Relaxed structures from a DFT study of the aqueous equilibrium [Pb(NO3)(H2O)4]⁺ + NO3⁻ ⇌ [Pb(NO3)2(H2O)2] + 2 H2O; ligand, in any protonation state: nitrate

They can include metastable forms and fragments. Learned potentials proposed many of the starting structures.

A dissolved species (4 H, 2 N, 8 O and 1 Pb atoms, singlet), relaxed in B3LYP-D4 in a continuum of water:
15
pbc="F F F"
Pb 1.235 0.302 0.149
O -1.221 0.231 -0.354
N -1.523 1.444 -0.595
O -0.61 2.299 -0.538
O -2.684 1.746 -0.873
O -0.105 1.181 2.464
N -0.268 0.017 2.9
O 0.17 -0.95 2.209
O -0.84 -0.193 3.975
O 0.89 -2.118 -0.511
O 1.121 0.242 -2.46
H 0.885 -2.701 0.266
H 1.601 -2.454 -1.08
H 1.05 1.146 -2.81
H 0.299 -0.193 -2.741

A dissolved species (6 H, 2 N, 9 O and 1 Pb atoms, singlet), relaxed in B3LYP-D4 in a continuum of water:
18
pbc="F F F"
Pb -0.138 0.556 1.124
O 2.452 0.155 0.394
N 2.925 -0.812 -0.256
O 2.142 -1.675 -0.741
O 4.147 -0.918 -0.418
O 0.48 2.764 -0.453
N -0.714 3.052 -0.72
O -1.629 2.334 -0.227
O -0.992 4.013 -1.446
O -0.21 -0.247 -1.219
O 0.235 -2.019 1.384
O -2.526 -0.431 0.952
H 0.551 -0.869 -1.253
H -1.002 -0.789 -1.367
H 0.859 -2.183 0.648
H -0.572 -2.502 1.144
H -3.135 0.254 0.63
H -2.873 -0.683 1.824

A dissolved species (8 H, 2 N, 10 O and 1 Pb atoms, singlet), relaxed in B3LYP-D4 in a continuum of water:
21
pbc="F F F"
Pb 0.915 -1.065 0.016
O -2.633 -0.538 -0.956
N -2.623 -1.747 -0.602
O -1.533 -2.294 -0.296
O -3.678 -2.394 -0.558
O 0.794 2.375 -1.38
N 2.024 2.206 -1.167
O 2.434 1.088 -0.761
O 2.825 3.131 -1.358
O -0.626 0.804 0.491
O 2.177 0.101 1.998
O -0.089 -0.222 -2.367
O -0.157 -1.887 2.262
H 2.601 0.87 1.58
H -0.33 -1.158 2.88
H -1.032 -0.273 -2.119
H -1.448 0.5 0.046
H 1.557 0.478 2.643
H -0.272 1.512 -0.091
H -1.037 -2.207 1.999
H 0.133 0.723 -2.258

A dissolved species (2 H, 2 N, 7 O and 1 Pb atoms, singlet), relaxed in B3LYP-D4 in a continuum of water:
12
pbc="F F F"
Pb -0.49 1.492 -0.128
O 3.323 -0.439 -0.512
N 2.302 0.233 -0.376
O 1.176 -0.237 -0.755
O 2.319 1.378 0.126
O 0.012 0.263 2.213
N -0.869 -0.618 2.037
O -1.544 -0.566 0.962
O -1.076 -1.501 2.866
O -1.496 0.325 -2.143
H -1.193 -0.597 -2.208
H -2.464 0.267 -2.082

A dissolved species (4 H, 2 N, 8 O and 1 Pb atoms, singlet), relaxed in B3LYP-D4 in a continuum of water:
15
pbc="F F F"
Pb 1.235 0.292 0.142
O -1.219 0.225 -0.362
N -1.519 1.438 -0.606
O -0.604 2.29 -0.554
O -2.68 1.742 -0.883
O -0.095 1.191 2.452
N -0.27 0.03 2.895
O 0.158 -0.944 2.208
O -0.843 -0.168 3.971
O 0.885 -2.129 -0.515
O 1.127 0.229 -2.469
H 0.753 -2.689 0.268
H 1.661 -2.501 -0.966
H 1.14 1.129 -2.833
H 0.271 -0.136 -2.748

A dissolved species with 12 outer waters (28 H, 2 N, 20 O and 1 Pb atoms, singlet), relaxed in B3LYP-D4 in a continuum of water:
51
pbc="F F F"
Pb 0.236 0.447 -0.098
O -2.317 0.722 -0.33
N -2.517 1.981 -0.335
O -1.514 2.732 -0.317
O -3.663 2.423 -0.356
O -1.719 1.692 2.747
N -1.815 0.449 2.774
O -0.905 -0.265 2.283
O -2.816 -0.093 3.291
O -0.165 -1.933 -0.747
O 0.277 0.625 -2.614
H -0.415 -2.454 0.062
H 0.757 -2.237 -0.96
H -0.032 1.532 -2.866
H -0.382 -0.034 -2.963
O 2.47 -2.404 -1.064
H 2.893 -3.152 -1.512
H 2.74 -1.58 -1.558
O -0.592 3.168 -3.018
H 0.116 3.822 -3.118
H -0.921 3.288 -2.107
O -1.387 -1.437 -3.198
H -1.041 -1.802 -2.354
H -2.311 -1.177 -2.975
O 0.967 2.61 2.456
H 0.046 2.284 2.535
H 1.53 1.803 2.467
O 1.617 3.65 0.01
H 1.289 3.321 0.886
H 0.864 3.554 -0.592
O 2.992 -0.077 -2.288
H 2.093 0.18 -2.581
H 3.181 0.531 -1.526
O -0.519 -3.318 1.542
H -1.339 -3.169 2.083
H -0.442 -4.279 1.442
O 2.06 -2.119 1.698
H 2.29 -2.244 0.751
H 1.149 -2.475 1.774
O 3.475 1.579 -0.168
H 2.852 2.342 -0.197
H 3.277 1.144 0.692
O 2.717 0.439 2.275
H 3.391 0.396 2.968
H 2.431 -0.5 2.117
O -2.749 -2.876 3.029
H -2.805 -1.898 3.122
H -3.56 -3.131 2.562
O -3.878 -0.59 -2.289
H -3.476 -0.167 -1.502
H -4.431 -1.303 -1.935

A dissolved species with 12 outer waters (32 H, 2 N, 22 O and 1 Pb atoms, singlet), relaxed in B3LYP-D4 in a continuum of water:
57
pbc="F F F"
Pb -0.14 -1.365 0.169
O -3.344 -2.197 -1.998
N -3.491 -2.526 -0.792
O -2.488 -2.927 -0.141
O -4.601 -2.455 -0.253
O 2.293 -1.143 -1.155
N 3.343 -0.75 -0.59
O 3.892 -1.45 0.277
O 3.833 0.361 -0.914
O -1.603 0.619 -0.107
O 0.938 0.515 1.466
O -0.633 -1.618 -2.423
O -0.84 -1.468 2.73
H 1.701 1.109 1.297
H -1.244 -0.581 2.871
H -1.597 -1.791 -2.432
H -2.382 0.564 -0.714
H 0.273 1.029 1.961
H -1.037 1.369 -0.451
H -1.566 -2.137 2.811
H -0.463 -0.809 -2.979
O -2.821 -3.328 2.608
H -2.541 -4.227 2.837
H -2.806 -3.295 1.625
O 2.043 1.79 -2.506
H 2.543 2.498 -2.938
H 2.701 1.274 -1.987
O -3.691 0.583 -1.882
H -4.567 0.82 -1.542
H -3.746 -0.365 -2.122
O 1.712 -1.653 3.829
H 0.793 -1.584 3.481
H 1.615 -1.708 4.792
O -1.976 2.435 -3.108
H -2.644 1.824 -2.731
H -1.427 2.697 -2.341
O -0.057 0.567 -3.891
H 0.742 0.945 -3.462
H -0.763 1.23 -3.703
O -1.582 1.175 2.57
H -1.837 1.101 1.621
H -2.202 1.793 2.981
O 3.895 -0.166 2.898
H 4.088 -0.65 2.073
H 3.088 -0.613 3.245
O -0.103 2.656 -0.992
H 0.682 2.352 -1.506
H 0.271 3.142 -0.219
O 1.143 3.901 1.148
H 0.615 3.834 1.958
H 1.904 3.297 1.295
O 3.259 2.053 1.363
H 3.607 1.705 0.521
H 3.532 1.377 2.031
O 1.252 -3.664 -2.3
H 1.908 -3.123 -1.829
H 0.524 -3.022 -2.452
